Relaxed structures: P3121 IrGe4(0001) on P3221 SiO2(10-10)

3 cells of IrGe4(0001) on 4 of SiO2(10-10), with [01-10] along [0001]; the film is strained by +4.7% and +0.1% in the plane and −1.7% along its normal. The learned potential PET-MAD placed the film on the substrate, for up to three pairs of terminations. DFT then relaxed up to 6 Å on each side of the interface, with the rest of the substrate held and the rest of the film rigid, and the same atoms of each slab alone.

The interface (60 Ge, 15 Ir, 120 O and 60 Si atoms), relaxed in r2SCAN+rVV10:
255
Lattice="0 10.7655 0 -9.748 -5.3827 0 0 0 48" pbc="T T F"
O -5.275 -0.878 6.779
O -5.275 4.505 6.779
O -0.401 4.505 6.779
O -0.401 9.888 6.779
Si -4.905 -1.629 8.03
Si -4.905 3.753 8.03
Si -0.031 3.753 8.03
Si -0.031 9.136 8.03
O -5.613 -2.964 8.572
O -5.613 2.419 8.572
O -0.739 2.419 8.572
O -0.739 7.802 8.572
O -8.673 -1.187 9.126
O -3.799 -1.187 9.126
O -8.673 4.196 9.126
O -3.799 4.196 9.126
O -7.62 -4.205 9.716
O -7.62 1.178 9.716
O -2.746 1.178 9.716
O -2.746 6.56 9.716
Si -6.153 1.794 9.962
Si -1.279 1.794 9.962
Si -6.153 7.177 9.962
Si -1.279 7.177 9.962
Si -8.588 -0.003 10.238
Si -3.714 -0.002 10.238
Si -8.588 5.38 10.238
Si -3.714 5.38 10.238
O -5.193 0.599 10.468
O -0.319 0.599 10.468
O -5.193 5.982 10.468
O -0.319 5.982 10.468
O -6.186 -2.411 11.064
O -6.186 2.972 11.064
O -1.312 2.972 11.064
O -1.312 8.355 11.064
O -8.052 -0.623 11.621
O -3.178 -0.623 11.621
O -8.052 4.76 11.621
O -3.178 4.76 11.621
Si -7.129 -1.804 12.224
Si -7.129 3.578 12.224
Si -2.255 3.579 12.224
Si -2.255 8.961 12.224
O -8.072 -2.987 12.789
O -8.072 2.396 12.789
O -3.198 2.396 12.789
O -3.198 7.778 12.789
O -6.204 -1.19 13.389
O -6.204 4.193 13.389
O -1.33 4.193 13.389
O -1.33 9.575 13.389
O -5.219 1.19 13.957
O -0.345 1.19 13.957
O -5.219 6.573 13.957
O -0.345 6.573 13.957
Si -8.616 -3.588 14.183
Si -8.616 1.794 14.183
Si -3.742 1.794 14.183
Si -3.742 7.177 14.183
Si -6.179 0 14.483
Si -1.305 0 14.483
Si -6.179 5.383 14.483
Si -1.305 5.383 14.483
O -7.656 0.604 14.709
O -2.782 0.604 14.709
O -7.656 5.987 14.709
O -2.782 5.987 14.709
O -8.641 -2.398 15.278
O -8.641 2.984 15.278
O -3.767 2.984 15.278
O -3.767 8.367 15.278
O -5.636 -0.604 15.876
O -5.636 4.779 15.876
O -0.762 4.779 15.876
O -0.762 10.161 15.876
Si -9.575 -1.794 16.444
Si -4.701 -1.794 16.444
Si -9.575 3.589 16.444
Si -4.701 3.589 16.444
O -5.636 -2.984 17.012
O -5.636 2.398 17.012
O -0.762 2.398 17.012
O -0.762 7.781 17.012
O -8.641 -1.19 17.61
O -3.767 -1.19 17.61
O -8.641 4.193 17.61
O -3.767 4.193 17.61
O -7.656 -4.193 18.178
O -7.656 1.19 18.178
O -2.782 1.19 18.178
O -2.782 6.573 18.178
Si -6.179 1.794 18.404
Si -1.305 1.794 18.404
Si -6.179 7.177 18.404
Si -1.305 7.177 18.404
Si -8.616 0 18.704
Si -3.742 0 18.704
Si -8.616 5.383 18.704
Si -3.742 5.383 18.704
O -5.219 0.604 18.93
O -0.345 0.604 18.93
O -5.219 5.987 18.93
O -0.345 5.987 18.93
O -6.204 -2.398 19.499
O -6.204 2.984 19.499
O -1.33 2.984 19.499
O -1.33 8.367 19.499
O -8.073 -0.604 20.097
O -3.199 -0.604 20.097
O -8.073 4.779 20.097
O -3.199 4.779 20.097
Si -7.138 -1.794 20.665
Si -7.138 3.588 20.665
Si -2.264 3.588 20.665
Si -2.264 8.971 20.665
O -8.073 -2.984 21.233
O -8.073 2.398 21.233
O -3.199 2.398 21.233
O -3.199 7.781 21.233
O -6.204 -1.19 21.831
O -6.204 4.193 21.831
O -1.33 4.193 21.831
O -1.33 9.575 21.831
O -5.219 1.19 22.399
O -0.345 1.19 22.399
O -5.219 6.573 22.399
O -0.345 6.573 22.399
Si -8.616 -3.588 22.625
Si -8.616 1.794 22.625
Si -3.742 1.794 22.625
Si -3.742 7.177 22.625
Si -6.172 0.007 22.909
Si -1.283 -0.009 22.942
Si -6.186 5.404 22.898
Si -1.305 5.372 22.934
O -7.661 0.582 23.104
O -7.666 5.979 23.135
O -2.779 5.985 23.142
O -2.762 0.612 23.159
O -8.607 2.984 23.72
O -8.732 -2.445 23.754
O -3.829 2.945 23.759
O -3.792 8.307 23.798
O -5.515 -0.51 24.276
O -0.858 4.677 24.333
O -5.563 4.918 24.288
O -0.693 10.152 24.33
Si -4.778 -1.797 24.905
Si -0.035 3.392 24.888
Si -9.497 3.584 24.926
Si -4.75 3.664 24.866
O -6.001 -2.815 25.235
O -0.973 2.134 25.359
O -5.914 2.733 25.452
O -0.71 7.784 25.482
O -7.825 0.935 25.878
O -3.737 4.217 26.007
O -8.927 -1.491 26.164
O -8.548 4.061 26.151
O -4.005 -1.455 26.294
O -7.822 -4.272 26.416
Si -6.526 1.699 26.503
Si -6.416 -3.52 26.614
O -5.389 0.615 26.732
O -2.629 6.572 26.665
Si -1.421 1.481 26.782
Si -8.555 -0.106 26.895
O -2.844 0.765 26.87
Si -1.162 7.206 26.915
Si -3.788 5.504 26.987
O -5.258 6.161 26.956
O -0.388 0.278 27.319
Si -8.434 5.261 27.288
Si -4.121 -0.167 27.354
O -0.167 6.009 27.441
O -1.333 2.698 27.824
O -6.516 -2.545 27.902
O -6.993 2.312 27.909
O -1.174 8.354 28.048
Ge -7.027 -0.895 28.62
Ge -0.631 9.806 28.963
Ge -3.614 4.848 29.197
Ge -7.829 2.498 29.498
Ge -1.544 2.687 29.597
Ge -4.872 7.872 29.626
Ir -4.769 -0.48 29.696
Ir -8.113 4.887 29.695
Ir -1.44 5.019 30.197
Ge -8.884 -1.335 30.313
Ge -5.708 4.251 30.342
Ge -2.546 -1.034 30.49
Ge -9.426 -4.003 30.844
Ge -3.38 1.467 30.803
Ge -6.053 1.344 30.878
Ge -6.672 6.696 30.885
Ge -2.981 6.834 30.989
Ge -9.657 1.378 31.052
Ge -5.665 -1.256 31.99
Ge -8.838 4.122 32.018
Ge -2.37 4.166 32.239
Ir -1.43 8.436 32.335
Ir -7.953 -2.401 32.361
Ir -4.698 3.023 32.353
Ge -1.491 0.293 32.574
Ge -4.841 5.611 32.626
Ge -8.046 0.165 32.682
Ge -8.704 -4.489 33.612
Ge -3.704 -1.968 33.617
Ge -5.512 0.933 33.584
Ge -6.937 3.386 33.611
Ge -2.254 6.355 33.633
Ge -0.394 3.361 33.654
Ge -6.675 -2.69 34.514
Ge -3.425 2.693 34.514
Ge -0.176 8.075 34.514
Ir -7.762 1.319 34.892
Ir -1.263 1.319 34.892
Ir -4.512 6.702 34.892
Ge -3.438 -0.066 35.285
Ge -6.687 5.316 35.285
Ge -0.188 5.316 35.285
Ge -8.737 -3.616 36.169
Ge -6.947 -0.727 36.189
Ge -5.487 1.766 36.169
Ge -3.697 4.656 36.189
Ge -2.238 7.149 36.169
Ge -0.448 10.039 36.189
Ge -8.141 2.49 37.131
Ge -1.643 2.49 37.131
Ge -4.892 7.873 37.131
Ir -4.715 -0.372 37.436
Ir -7.964 5.01 37.436
Ir -1.466 5.01 37.436
Ge -8.868 -1.322 37.859
Ge -5.619 4.061 37.859
Ge -2.37 9.444 37.859
Ge -9.548 -4.002 38.675
Ge -6.299 1.381 38.675
Ge -3.049 6.763 38.675
Ge -3.273 1.339 38.761
Ge -6.522 6.722 38.761
Ge -0.024 6.721 38.761
Ge -5.83 -1.052 39.679
Ge -9.079 4.33 39.679
Ge -2.581 4.33 39.679
Ir -7.98 -2.369 39.856
Ir -4.73 3.014 39.856
Ir -1.481 8.397 39.856
Ge -8.224 0.062 40.441
Ge -1.725 0.062 40.441
Ge -4.975 5.444 40.441
Ge -9.104 -4.169 41.194
Ge -5.854 1.214 41.194
Ge -2.605 6.597 41.194

The strained slab of P3121 IrGe4(0001) alone (60 Ge and 15 Ir atoms), relaxed in r2SCAN+rVV10:
75
Lattice="0 10.7655 0 -9.748 -5.3827 0 0 0 25.6" pbc="T T F"
Ge -6.94 0.114 6.625
Ge -0.441 0.114 6.625
Ge -3.691 5.496 6.625
Ge -8.021 2.524 7.249
Ge -1.522 2.524 7.249
Ge -4.771 7.907 7.249
Ir -4.741 -0.426 7.7
Ir -7.99 4.957 7.7
Ir -1.492 4.957 7.7
Ge -8.835 -1.044 8.045
Ge -2.336 -1.044 8.045
Ge -5.585 4.339 8.045
Ge -3.289 1.421 8.709
Ge -6.539 6.803 8.709
Ge -0.04 6.803 8.709
Ge -9.369 -3.94 8.755
Ge -6.12 1.443 8.755
Ge -2.87 6.826 8.755
Ge -5.597 -1.242 9.798
Ge -8.847 4.141 9.798
Ge -2.348 4.141 9.798
Ir -7.918 -2.303 10.083
Ir -4.668 3.079 10.083
Ir -1.419 8.462 10.083
Ge -8.026 0.275 10.408
Ge -1.527 0.275 10.408
Ge -4.776 5.658 10.408
Ge -8.732 -4.41 11.359
Ge -3.643 -1.925 11.376
Ge -5.482 0.973 11.359
Ge -6.892 3.457 11.376
Ge -0.394 3.457 11.376
Ge -2.233 6.355 11.359
Ge -6.659 -2.608 12.273
Ge -3.41 2.775 12.273
Ge -0.161 8.158 12.273
Ir -7.746 1.401 12.651
Ir -1.248 1.401 12.651
Ir -4.497 6.784 12.651
Ge -3.422 0.016 13.043
Ge -6.672 5.399 13.043
Ge -0.173 5.399 13.043
Ge -8.722 -3.534 13.927
Ge -6.931 -0.644 13.947
Ge -5.472 1.849 13.927
Ge -3.682 4.738 13.947
Ge -2.223 7.232 13.927
Ge -0.433 10.121 13.947
Ge -8.126 2.572 14.889
Ge -1.627 2.572 14.889
Ge -4.877 7.955 14.889
Ir -4.7 -0.29 15.194
Ir -7.949 5.093 15.194
Ir -1.45 5.093 15.194
Ge -8.853 -1.239 15.617
Ge -2.354 -1.239 15.617
Ge -5.604 4.144 15.617
Ge -9.533 -3.92 16.433
Ge -6.284 1.463 16.433
Ge -3.034 6.846 16.433
Ge -3.258 1.421 16.519
Ge -6.507 6.804 16.519
Ge -0.009 6.804 16.519
Ge -5.815 -0.97 17.437
Ge -9.064 4.413 17.437
Ge -2.565 4.413 17.437
Ir -7.964 -2.286 17.615
Ir -4.715 3.097 17.615
Ir -1.466 8.479 17.615
Ge -8.209 0.144 18.2
Ge -1.71 0.144 18.2
Ge -4.959 5.527 18.2
Ge -9.088 -4.087 18.952
Ge -5.839 1.296 18.952
Ge -2.59 6.679 18.952

The interface (60 Ge, 15 Ir, 120 O and 60 Si atoms), relaxed in r2SCAN+rVV10:
255
Lattice="0 10.7655 0 -9.748 -5.3827 0 0 0 48" pbc="T T F"
O -5.275 -0.878 6.778
O -5.275 4.505 6.778
O -0.401 4.505 6.778
O -0.401 9.888 6.778
Si -4.905 -1.629 8.029
Si -4.905 3.753 8.029
Si -0.031 3.753 8.029
Si -0.031 9.136 8.029
O -5.613 -2.964 8.571
O -5.613 2.419 8.571
O -0.739 2.419 8.571
O -0.739 7.802 8.571
O -8.673 -1.187 9.125
O -3.799 -1.187 9.125
O -8.673 4.196 9.125
O -3.799 4.196 9.125
O -7.62 -4.205 9.715
O -7.62 1.178 9.715
O -2.746 1.178 9.715
O -2.746 6.56 9.715
Si -6.153 1.794 9.961
Si -1.279 1.794 9.961
Si -6.153 7.177 9.961
Si -1.279 7.177 9.961
Si -8.588 -0.003 10.237
Si -3.714 -0.002 10.237
Si -8.588 5.38 10.237
Si -3.714 5.38 10.237
O -5.193 0.599 10.467
O -0.319 0.599 10.467
O -5.193 5.982 10.467
O -0.319 5.982 10.467
O -6.186 -2.411 11.063
O -6.186 2.972 11.063
O -1.312 2.972 11.063
O -1.312 8.355 11.063
O -8.052 -0.623 11.62
O -3.178 -0.623 11.62
O -8.052 4.76 11.62
O -3.178 4.76 11.62
Si -7.129 -1.804 12.223
Si -7.129 3.578 12.223
Si -2.255 3.579 12.223
Si -2.255 8.961 12.223
O -8.072 -2.987 12.788
O -8.072 2.396 12.788
O -3.198 2.396 12.788
O -3.198 7.778 12.788
O -6.204 -1.19 13.388
O -6.204 4.193 13.388
O -1.33 4.193 13.388
O -1.33 9.575 13.388
O -5.219 1.19 13.957
O -0.345 1.19 13.957
O -5.219 6.573 13.957
O -0.345 6.573 13.957
Si -8.616 -3.588 14.183
Si -8.616 1.794 14.183
Si -3.742 1.794 14.183
Si -3.742 7.177 14.183
Si -6.179 0 14.483
Si -1.305 0 14.483
Si -6.179 5.383 14.483
Si -1.305 5.383 14.483
O -7.656 0.604 14.709
O -2.782 0.604 14.709
O -7.656 5.987 14.709
O -2.782 5.987 14.709
O -8.641 -2.398 15.277
O -8.641 2.984 15.277
O -3.767 2.984 15.277
O -3.767 8.367 15.277
O -5.636 -0.604 15.875
O -5.636 4.779 15.875
O -0.762 4.779 15.875
O -0.762 10.161 15.875
Si -9.575 -1.794 16.443
Si -4.701 -1.794 16.443
Si -9.575 3.589 16.443
Si -4.701 3.589 16.443
O -5.636 -2.984 17.011
O -5.636 2.398 17.011
O -0.762 2.398 17.011
O -0.762 7.781 17.011
O -8.641 -1.19 17.609
O -3.767 -1.19 17.609
O -8.641 4.193 17.609
O -3.767 4.193 17.609
O -7.656 -4.193 18.178
O -7.656 1.19 18.178
O -2.782 1.19 18.178
O -2.782 6.573 18.178
Si -6.179 1.794 18.404
Si -1.305 1.794 18.404
Si -6.179 7.177 18.404
Si -1.305 7.177 18.404
Si -8.616 0 18.704
Si -3.742 0 18.704
Si -8.616 5.383 18.704
Si -3.742 5.383 18.704
O -5.219 0.604 18.93
O -0.345 0.604 18.93
O -5.219 5.987 18.93
O -0.345 5.987 18.93
O -6.204 -2.398 19.498
O -6.204 2.984 19.498
O -1.33 2.984 19.498
O -1.33 8.367 19.498
O -8.073 -0.604 20.096
O -3.199 -0.604 20.096
O -8.073 4.779 20.096
O -3.199 4.779 20.096
Si -7.138 -1.794 20.664
Si -7.138 3.588 20.664
Si -2.264 3.588 20.664
Si -2.264 8.971 20.664
O -8.073 -2.984 21.232
O -8.073 2.398 21.232
O -3.199 2.398 21.232
O -3.199 7.781 21.232
O -6.204 -1.19 21.83
O -6.204 4.193 21.83
O -1.33 4.193 21.83
O -1.33 9.575 21.83
O -5.219 1.19 22.399
O -0.345 1.19 22.399
O -5.219 6.573 22.399
O -0.345 6.573 22.399
Si -8.616 -3.588 22.625
Si -8.616 1.794 22.625
Si -3.742 1.794 22.625
Si -3.742 7.177 22.625
Si -6.181 -0.003 22.931
Si -1.309 0.008 22.917
Si -6.183 5.379 22.925
Si -1.302 5.385 22.925
O -7.657 5.99 23.148
O -2.781 5.986 23.147
O -7.659 0.603 23.156
O -2.788 0.602 23.151
O -8.579 3.031 23.684
O -3.773 3.002 23.685
O -3.806 8.344 23.738
O -8.646 -2.42 23.761
O -5.681 -0.65 24.325
O -5.694 4.727 24.319
O -0.723 4.815 24.315
O -0.74 10.207 24.307
Si -4.752 3.526 24.85
Si -9.547 3.624 24.836
Si -4.772 -1.858 24.903
Si -9.557 -1.754 24.921
O -0.745 7.749 25.216
O -5.613 2.255 25.384
O -5.698 -3.065 25.478
O -0.806 2.504 25.506
O -3.794 4.147 25.987
O -3.821 -1.251 26.06
O -8.652 -1.159 26.134
O -8.698 4.237 26.076
O -2.791 6.542 26.439
O -2.772 1.146 26.528
Si -1.36 7.269 26.626
O -7.559 1.128 26.824
Si -6.075 1.77 26.868
Si -1.381 1.894 26.877
O -7.579 6.492 26.939
Si -6.107 7.174 26.968
Si -3.649 -0.067 27.143
Si -3.676 5.345 27.067
Si -8.687 0.036 27.245
O -0.387 6.139 27.246
Si -8.694 5.351 27.27
O -0.37 0.745 27.407
O -5.101 0.593 27.466
O -5.106 5.986 27.466
O -1.46 8.58 27.525
O -5.979 3.107 27.753
O -5.984 -2.315 27.937
O -1.597 3 28.038
Ge -2.944 3.913 28.853
Ge -2.296 9.471 28.851
Ge -8.623 4.315 29.443
Ge -5.442 -1.606 29.517
Ge -6.182 3.432 29.531
Ge -8.687 -0.492 29.601
Ge -7.372 1.49 30.435
Ge -3.187 7.521 30.412
Ge -9.681 -3.138 30.572
Ir -4.093 3.228 30.797
Ir -0.901 8.702 30.762
Ir -7.421 -2.247 30.897
Ge -7.521 6.011 31.031
Ge -0.75 6.126 30.975
Ge -4.48 0.83 31.067
Ge -0.148 -0.012 31.934
Ge -3.408 5.341 31.921
Ge -1.986 2.828 32.024
Ge -6.72 -0.223 32.138
Ge -5.229 -2.632 32.156
Ge -8.588 2.787 32.17
Ge -2.282 8.861 32.839
Ge -5.494 3.442 32.877
Ge -8.862 -1.961 32.953
Ir -4.399 -0.498 33.268
Ir -7.634 4.852 33.296
Ir -1.168 4.906 33.251
Ge -2.229 0.85 33.641
Ge -8.79 0.859 33.726
Ge -5.46 6.146 33.679
Ge -8.486 -3.843 34.602
Ge -6.678 -0.979 34.584
Ge -5.237 1.54 34.602
Ge -3.428 4.404 34.584
Ge -1.987 6.923 34.602
Ge -0.179 9.787 34.584
Ge -4.055 -1.692 35.492
Ge -7.304 3.691 35.492
Ge -0.805 3.691 35.492
Ir -7.485 1.178 35.847
Ir -0.986 1.178 35.847
Ir -4.236 6.561 35.847
Ge -6.581 -3.13 36.24
Ge -3.332 2.252 36.24
Ge -0.083 7.635 36.24
Ge -8.905 -0.536 37.093
Ge -2.406 -0.536 37.093
Ge -5.655 4.847 37.093
Ge -6.023 -0.497 37.229
Ge -9.273 4.886 37.229
Ge -2.774 4.886 37.229
Ge -6.613 1.996 38.113
Ge -0.114 1.996 38.113
Ge -3.364 7.379 38.113
Ir -7.507 -2.234 38.367
Ir -4.257 3.149 38.367
Ir -1.008 8.531 38.367
Ge -4.041 0.654 38.634
Ge -7.291 6.037 38.634
Ge -0.792 6.037 38.634
Ge -5.281 -2.493 39.59
Ge -8.531 2.89 39.59
Ge -2.032 2.89 39.59
Ge -6.686 0.066 40.125
Ge -0.187 0.066 40.125
Ge -3.436 5.449 40.125
Ge -8.748 -1.607 40.374
Ge -5.499 3.776 40.374
Ge -2.25 9.159 40.374
Ir -4.355 -0.506 40.684
Ir -7.604 4.877 40.684
Ir -1.106 4.877 40.684
Ge -8.997 1.003 41.202
Ge -2.498 1.003 41.202
Ge -5.747 6.385 41.202

The strained slab of P3121 IrGe4(0001) alone (60 Ge and 15 Ir atoms), relaxed in r2SCAN+rVV10:
75
Lattice="0 10.7655 0 -9.748 -5.3827 0 0 0 25.6" pbc="T T F"
Ge -9.346 -0.577 6.941
Ge -2.846 -0.577 6.941
Ge -6.856 -0.129 6.881
Ge -0.358 -0.129 6.88
Ge -6.096 4.806 6.941
Ge -3.607 5.254 6.88
Ge -9.737 -3.017 7.904
Ge -6.488 2.367 7.904
Ge -3.239 7.749 7.904
Ir -7.506 -1.984 8.466
Ir -4.257 3.398 8.466
Ir -1.008 8.781 8.466
Ge -3.905 0.944 8.732
Ge -7.155 6.327 8.732
Ge -0.656 6.327 8.732
Ge -5.202 -2.382 9.497
Ge -8.451 3.001 9.498
Ge -1.952 3 9.498
Ge -6.614 0.102 9.596
Ge -0.116 0.102 9.596
Ge -3.365 5.485 9.596
Ge -8.768 -1.76 10.531
Ge -5.519 3.623 10.531
Ge -2.269 9.006 10.532
Ir -4.378 -0.346 10.873
Ir -7.627 5.036 10.873
Ir -1.129 5.037 10.873
Ge -8.619 1.031 11.164
Ge -2.121 1.031 11.164
Ge -5.37 6.414 11.164
Ge -6.653 -0.845 12.149
Ge -3.403 4.538 12.149
Ge -0.154 9.921 12.149
Ge -8.461 -3.709 12.167
Ge -5.212 1.674 12.167
Ge -1.963 7.056 12.167
Ge -4.03 -1.558 13.057
Ge -7.279 3.825 13.057
Ge -0.781 3.825 13.057
Ir -7.46 1.312 13.413
Ir -0.962 1.312 13.413
Ir -4.211 6.694 13.413
Ge -6.557 -2.997 13.805
Ge -3.307 2.386 13.805
Ge -0.058 7.769 13.805
Ge -8.88 -0.402 14.658
Ge -2.381 -0.402 14.658
Ge -5.631 4.981 14.658
Ge -5.999 -0.363 14.795
Ge -9.248 5.02 14.795
Ge -2.749 5.02 14.795
Ge -6.588 2.13 15.678
Ge -0.09 2.13 15.678
Ge -3.339 7.513 15.678
Ir -7.482 -2.1 15.932
Ir -4.233 3.283 15.932
Ir -0.983 8.665 15.932
Ge -4.016 0.788 16.199
Ge -7.266 6.171 16.199
Ge -0.767 6.171 16.199
Ge -5.256 -2.359 17.155
Ge -8.506 3.024 17.155
Ge -2.007 3.024 17.155
Ge -6.661 0.2 17.69
Ge -0.162 0.2 17.69
Ge -3.412 5.583 17.69
Ge -8.723 -1.473 17.939
Ge -5.474 3.91 17.939
Ge -2.225 9.292 17.939
Ir -4.33 -0.372 18.249
Ir -7.58 5.011 18.249
Ir -1.081 5.011 18.249
Ge -8.972 1.137 18.767
Ge -2.473 1.136 18.767
Ge -5.723 6.519 18.767

The interface (60 Ge, 15 Ir, 120 O and 60 Si atoms), relaxed in r2SCAN+rVV10:
255
Lattice="0 10.7655 0 -9.748 -5.3827 0 0 0 48" pbc="T T F"
O -5.275 -0.878 6.935
O -5.275 4.505 6.935
O -0.401 4.505 6.935
O -0.401 9.888 6.935
Si -4.905 -1.629 8.186
Si -4.905 3.753 8.186
Si -0.031 3.753 8.186
Si -0.031 9.136 8.186
O -5.613 -2.964 8.728
O -5.613 2.419 8.728
O -0.739 2.419 8.728
O -0.739 7.802 8.728
O -8.673 -1.187 9.282
O -3.799 -1.187 9.282
O -8.673 4.196 9.282
O -3.799 4.196 9.282
O -7.62 -4.205 9.872
O -7.62 1.178 9.872
O -2.746 1.178 9.872
O -2.746 6.56 9.872
Si -6.153 1.794 10.118
Si -1.279 1.794 10.118
Si -6.153 7.177 10.118
Si -1.279 7.177 10.118
Si -8.588 -0.003 10.394
Si -3.714 -0.002 10.394
Si -8.588 5.38 10.394
Si -3.714 5.38 10.394
O -5.193 0.599 10.624
O -0.319 0.599 10.624
O -5.193 5.982 10.624
O -0.319 5.982 10.624
O -6.186 -2.411 11.22
O -6.186 2.972 11.22
O -1.312 2.972 11.22
O -1.312 8.355 11.22
O -8.052 -0.623 11.777
O -3.178 -0.623 11.777
O -8.052 4.76 11.777
O -3.178 4.76 11.777
Si -7.129 -1.804 12.381
Si -7.129 3.578 12.381
Si -2.255 3.579 12.381
Si -2.255 8.961 12.381
O -8.072 -2.987 12.945
O -8.072 2.396 12.945
O -3.198 2.396 12.945
O -3.198 7.778 12.945
O -6.204 -1.19 13.546
O -6.204 4.193 13.546
O -1.33 4.193 13.546
O -1.33 9.575 13.546
O -5.219 1.19 14.114
O -0.345 1.19 14.114
O -5.219 6.573 14.114
O -0.345 6.573 14.114
Si -8.616 -3.588 14.34
Si -8.616 1.794 14.34
Si -3.742 1.794 14.34
Si -3.742 7.177 14.34
Si -6.179 0 14.64
Si -1.305 0 14.64
Si -6.179 5.383 14.64
Si -1.305 5.383 14.64
O -7.656 0.604 14.866
O -2.782 0.604 14.866
O -7.656 5.987 14.866
O -2.782 5.987 14.866
O -8.641 -2.398 15.434
O -8.641 2.984 15.434
O -3.767 2.984 15.434
O -3.767 8.367 15.434
O -5.636 -0.604 16.032
O -5.636 4.779 16.032
O -0.762 4.779 16.032
O -0.762 10.161 16.032
Si -9.575 -1.794 16.6
Si -4.701 -1.794 16.6
Si -9.575 3.589 16.6
Si -4.701 3.589 16.6
O -5.636 -2.984 17.169
O -5.636 2.398 17.169
O -0.762 2.398 17.169
O -0.762 7.781 17.169
O -8.641 -1.19 17.767
O -3.767 -1.19 17.767
O -8.641 4.193 17.767
O -3.767 4.193 17.767
O -7.656 -4.193 18.335
O -7.656 1.19 18.335
O -2.782 1.19 18.335
O -2.782 6.573 18.335
Si -6.179 1.794 18.561
Si -1.305 1.794 18.561
Si -6.179 7.177 18.561
Si -1.305 7.177 18.561
Si -8.616 0 18.861
Si -3.742 0 18.861
Si -8.616 5.383 18.861
Si -3.742 5.383 18.861
O -5.219 0.604 19.087
O -0.345 0.604 19.087
O -5.219 5.987 19.087
O -0.345 5.987 19.087
O -6.204 -2.398 19.655
O -6.204 2.984 19.655
O -1.33 2.984 19.655
O -1.33 8.367 19.655
O -8.073 -0.604 20.253
O -3.199 -0.604 20.253
O -8.073 4.779 20.253
O -3.199 4.779 20.253
Si -7.138 -1.794 20.821
Si -7.138 3.588 20.821
Si -2.264 3.588 20.821
Si -2.264 8.971 20.821
O -8.073 -2.984 21.39
O -8.073 2.398 21.39
O -3.199 2.398 21.39
O -3.199 7.781 21.39
O -6.204 -1.19 21.988
O -6.204 4.193 21.988
O -1.33 4.193 21.988
O -1.33 9.575 21.988
O -5.219 1.19 22.556
O -0.345 1.19 22.556
O -5.219 6.573 22.556
O -0.345 6.573 22.556
Si -8.616 -3.588 22.782
Si -8.616 1.794 22.782
Si -3.742 1.794 22.782
Si -3.742 7.177 22.782
Si -6.171 0.009 23.072
Si -1.307 0.005 23.072
Si -6.173 5.374 23.087
Si -1.297 5.39 23.067
O -7.646 0.611 23.29
O -2.788 0.588 23.268
O -7.656 5.975 23.296
O -2.778 5.986 23.316
O -8.63 -2.403 23.873
O -3.705 8.394 23.855
O -8.788 2.855 24.032
O -3.83 2.91 23.953
O -0.658 4.843 24.431
O -5.562 -0.531 24.464
O -5.652 4.697 24.451
O -0.762 10.186 24.474
Si -9.665 -1.861 24.982
Si -4.718 -1.804 24.977
Si -4.844 3.447 25.096
Si -9.726 3.568 25.147
O -5.784 -3.006 25.202
O -1.096 2.427 25.187
O -5.876 2.285 25.576
O -1.129 8.007 25.836
O -3.941 -1.413 26.337
O -2.978 0.958 26.285
O -7.884 -4.09 26.35
O -8.883 -1.631 26.378
O -4.004 3.908 26.411
O -8.807 4.163 26.378
O -7.663 0.58 26.526
Si -1.635 1.798 26.555
Si -6.354 7.135 26.556
O -3.114 6.325 26.774
Si -6.408 1.52 26.899
O -5.672 5.707 26.9
O -0.547 5.728 26.889
Si -1.611 6.895 26.907
O -0.505 0.79 27.146
Si -8.76 5.604 27.173
Si -8.839 -0.274 27.297
Si -3.71 -0.108 27.301
Si -4.183 5.222 27.379
O -5.206 0.625 27.598
O -6.056 -2.581 27.749
O -1.862 2.905 27.725
O -6.924 2.576 28.024
O -1.6 7.507 28.454
Ge -0.68 9.145 28.962
Ge -2.027 2.125 29.334
Ge -8.206 2.214 29.28
Ir -2.556 -0.266 29.422
Ge -5.529 7.584 29.384
Ir -5.429 5.137 29.538
Ir -8.891 -0.143 29.659
Ge -7.814 5.906 29.655
Ge -4.529 0.801 30.04
Ge -1.174 6.346 30.028
Ge -7.583 -2.1 30.31
Ge -4.017 3.364 30.416
Ge -3.614 8.674 30.706
Ge -0.467 3.361 30.752
Ge -6.889 3.479 30.902
Ge -1.317 0.299 31.594
Ge -4.573 5.875 31.67
Ge -7.763 0.413 31.794
Ir -8.826 -3.81 31.884
Ir -5.558 1.596 32.022
Ir -2.355 6.898 32.017
Ge -5.117 -0.891 32.447
Ge -2.097 4.423 32.355
Ge -8.363 4.606 32.528
Ge -1.343 8.959 33.036
Ge -7.852 -1.772 33.131
Ge -6.505 6.59 33.147
Ge -3.182 1.154 33.199
Ge -4.617 3.649 33.153
Ge -0.06 6.555 33.25
Ge -0.257 1.891 34.115
Ge -6.75 1.879 34.225
Ge -3.488 7.293 34.227
Ir -5.702 -2.149 34.519
Ir -8.951 3.234 34.519
Ir -2.453 3.234 34.519
Ge -3.527 -0.764 34.912
Ge -6.777 4.619 34.912
Ge -0.278 4.619 34.912
Ge -7.942 -2.61 35.803
Ge -6.501 -0.092 35.821
Ge -4.692 2.772 35.803
Ge -3.252 5.291 35.821
Ge -1.443 8.155 35.803
Ge -0.003 10.674 35.821
Ge -8.594 2.095 36.779
Ge -2.096 2.095 36.779
Ge -5.345 7.477 36.779
Ir -8.733 -0.465 37.054
Ir -2.235 -0.465 37.054
Ir -5.484 4.918 37.054
Ge -4.566 0.52 37.432
Ge -7.815 5.903 37.432
Ge -1.316 5.903 37.432
Ge -7.244 -2.147 38.373
Ge -6.907 3.2 38.414
Ge -3.995 3.236 38.373
Ge -0.409 3.2 38.414
Ge -3.658 8.582 38.414
Ge -0.745 8.619 38.373
Ge -7.699 0.483 39.225
Ge -1.201 0.483 39.225
Ge -4.45 5.866 39.225
Ir -8.663 -3.918 39.481
Ir -5.414 1.465 39.481
Ir -2.164 6.847 39.481
Ge -5.229 -0.977 40.097
Ge -8.478 4.406 40.097
Ge -1.979 4.406 40.097
Ge -3.258 0.596 40.92
Ge -6.507 5.979 40.92
Ge -0.009 5.979 40.92
Ge -7.425 -2.297 41.052
Ge -4.175 3.086 41.052
Ge -0.926 8.469 41.052
